Relaxed structures: Hf8Si

In Hf8Si, every Hf atom was replaced by Sc, Nb or Ta. Each began in the structure of Hf8Si, and the atoms and the lattice relaxed within its symmetry.

Hf8Si (I4/mmm), relaxed in PBEsol (our DFT code):
{"group": "I4/mmm", "cell": {"a": 9.295, "c": 4.22}, "sites": [["Hf", "8h", 0.1609, 0.1609, 0.5], ["Hf", "8i", 0, 0.3286, 0], ["Si", "2a", 0, 0, 0]]}

Hf8Si (I4/mmm), relaxed in LDA (VASP):
{"group": "I4/mmm", "cell": {"a": 9.203, "c": 4.163}, "sites": [["Hf", "8h", 0.1606, 0.1606, 0.5], ["Hf", "8i", 0, 0.3288, 0], ["Si", "2a", 0, 0, 0]]}

Hf8Si (I4/mmm), relaxed in mBEEF (VASP):
{"group": "I4/mmm", "cell": {"a": 9.266, "c": 4.206}, "sites": [["Hf", "8h", 0.1605, 0.1605, 0.5], ["Hf", "8i", 0, 0.3287, 0], ["Si", "2a", 0, 0, 0]]}

Hf8Si (I4/mmm), relaxed in r2SCAN+SOC (our DFT code):
{"group": "I4/mmm", "cell": {"a": 9.373, "c": 4.271}, "sites": [["Hf", "8h", 0.1618, 0.1618, 0.5], ["Hf", "8i", 0, 0.3287, 0], ["Si", "2a", 0, 0, 0]]}

Hf8Si (I4/mmm), relaxed in HSE06 (our DFT code):
{"group": "I4/mmm", "cell": {"a": 9.439, "c": 4.315}, "sites": [["Hf", "8h", 0.1636, 0.1636, 0.5], ["Hf", "8i", 0, 0.3303, 0], ["Si", "2a", 0, 0, 0]]}

Hf8Si (I4/mmm), relaxed in HSE12 (our DFT code):
{"group": "I4/mmm", "cell": {"a": 9.499, "c": 4.293}, "sites": [["Hf", "8h", 0.165, 0.165, 0.5], ["Hf", "8i", 0, 0.3322, 0], ["Si", "2a", 0, 0, 0]]}

Sc8Si (I4/mmm), relaxed in PBEsol (our DFT code):
{"group": "I4/mmm", "cell": {"a": 9.627, "c": 4.219}, "sites": [["Sc", "8h", 0.1565, 0.1565, 0.5], ["Sc", "8i", 0, 0.3316, 0], ["Si", "2a", 0, 0, 0]]}

Sc8Si (I4/mmm), relaxed in mBEEF (VASP):
{"group": "I4/mmm", "cell": {"a": 9.835, "c": 4.275}, "sites": [["Sc", "8h", 0.1569, 0.1569, 0.5], ["Sc", "8i", 0, 0.3319, 0], ["Si", "2a", 0, 0, 0]]}

Sc8Si (I4/mmm), relaxed in r2SCAN+SOC (our DFT code):
{"group": "I4/mmm", "cell": {"a": 9.881, "c": 4.193}, "sites": [["Sc", "8h", 0.1559, 0.1559, 0.5], ["Sc", "8i", 0, 0.3326, 0], ["Si", "2a", 0, 0, 0]]}

Sc8Si (I4/mmm), relaxed in HSE06 (our DFT code):
{"group": "I4/mmm", "cell": {"a": 10.053, "c": 4.107}, "sites": [["Sc", "8h", 0.1556, 0.1556, 0.5], ["Sc", "8i", 0, 0.335, 0], ["Si", "2a", 0, 0, 0]]}

Sc8Si (I4/mmm), relaxed in HSE12 (our DFT code) (doubtful: it relaxed to a cell whose proportions differ from the given one's by over 8%):
{"group": "I4/mmm", "cell": {"a": 10.429, "c": 3.864}, "sites": [["Sc", "8h", 0.1549, 0.1549, 0.5], ["Sc", "8i", 0, 0.3372, 0], ["Si", "2a", 0, 0, 0]]}

Nb8Si (I4/mmm), relaxed in PBEsol (our DFT code):
{"group": "I4/mmm", "cell": {"a": 9.568, "c": 3.346}, "sites": [["Nb", "8h", 0.1612, 0.1612, 0.5], ["Nb", "8i", 0, 0.3279, 0], ["Si", "2a", 0, 0, 0]]}

Nb8Si (I4/mmm), relaxed in mBEEF (VASP):
{"group": "I4/mmm", "cell": {"a": 9.566, "c": 3.355}, "sites": [["Nb", "8h", 0.1607, 0.1607, 0.5], ["Nb", "8i", 0, 0.3266, 0], ["Si", "2a", 0, 0, 0]]}

Nb8Si (I4/mmm), relaxed in r2SCAN+SOC (our DFT code):
{"group": "I4/mmm", "cell": {"a": 9.615, "c": 3.405}, "sites": [["Nb", "8h", 0.1604, 0.1604, 0.5], ["Nb", "8i", 0, 0.327, 0], ["Si", "2a", 0, 0, 0]]}

Nb8Si (I4/mmm), relaxed in HSE06 (our DFT code):
{"group": "I4/mmm", "cell": {"a": 9.555, "c": 3.417}, "sites": [["Nb", "8h", 0.1596, 0.1596, 0.5], ["Nb", "8i", 0, 0.326, 0], ["Si", "2a", 0, 0, 0]]}

Nb8Si (I4/mmm), relaxed in HSE12 (our DFT code):
{"group": "I4/mmm", "cell": {"a": 9.535, "c": 3.431}, "sites": [["Nb", "8h", 0.1592, 0.1592, 0.5], ["Nb", "8i", 0, 0.3256, 0], ["Si", "2a", 0, 0, 0]]}

Ta8Si (I4/mmm), relaxed in LDA (VASP):
{"group": "I4/mmm", "cell": {"a": 9.485, "c": 3.372}, "sites": [["Si", "2a", 0, 0, 0], ["Ta", "8h", 0.1618, 0.1618, 0.5], ["Ta", "8i", 0, 0.3293, 0]]}

Ta8Si (I4/mmm), relaxed in mBEEF (VASP):
{"group": "I4/mmm", "cell": {"a": 9.469, "c": 3.383}, "sites": [["Si", "2a", 0, 0, 0], ["Ta", "8h", 0.1615, 0.1615, 0.5], ["Ta", "8i", 0, 0.3285, 0]]}

Ta8Si (I4/mmm), relaxed in HSE12 (our DFT code):
{"group": "I4/mmm", "cell": {"a": 9.572, "c": 3.451}, "sites": [["Si", "2a", 0, 0, 0], ["Ta", "8h", 0.1611, 0.1611, 0.5], ["Ta", "8i", 0, 0.3286, 0]]}

Sc8Si (I4/mmm), held on the lattice of Hf8Si, relaxed in r2SCAN (our DFT code):
{"group": "I4/mmm", "cell": {"a": 9.382, "c": 4.274}, "sites": [["Sc", "8h", 0.157, 0.157, 0.5], ["Sc", "8i", 0, 0.3294, 0], ["Si", "2a", 0, 0, 0]]}

Sc8Si (I4/mmm), held on the lattice of Hf8Si, relaxed in PBEsol (our DFT code):
{"group": "I4/mmm", "cell": {"a": 9.295, "c": 4.22}, "sites": [["Sc", "8h", 0.157, 0.157, 0.5], ["Sc", "8i", 0, 0.33, 0], ["Si", "2a", 0, 0, 0]]}

Sc8Si (I4/mmm), held on the lattice of Hf8Si, relaxed in mBEEF (VASP):
{"group": "I4/mmm", "cell": {"a": 9.266, "c": 4.206}, "sites": [["Sc", "8h", 0.1574, 0.1574, 0.5], ["Sc", "8i", 0, 0.3282, 0], ["Si", "2a", 0, 0, 0]]}

Sc8Si (I4/mmm), held on the lattice of Hf8Si, relaxed in r2SCAN+SOC (our DFT code):
{"group": "I4/mmm", "cell": {"a": 9.373, "c": 4.271}, "sites": [["Sc", "8h", 0.1568, 0.1568, 0.5], ["Sc", "8i", 0, 0.3295, 0], ["Si", "2a", 0, 0, 0]]}

Sc8Si (I4/mmm), held on the lattice of Hf8Si, relaxed in HSE06 (our DFT code):
{"group": "I4/mmm", "cell": {"a": 9.434, "c": 4.318}, "sites": [["Sc", "8h", 0.1584, 0.1584, 0.5], ["Sc", "8i", 0, 0.3297, 0], ["Si", "2a", 0, 0, 0]]}

Sc8Si (I4/mmm), held on the lattice of Hf8Si, relaxed in HSE12 (our DFT code):
{"group": "I4/mmm", "cell": {"a": 9.5, "c": 4.292}, "sites": [["Sc", "8h", 0.1588, 0.1588, 0.5], ["Sc", "8i", 0, 0.3283, 0], ["Si", "2a", 0, 0, 0]]}
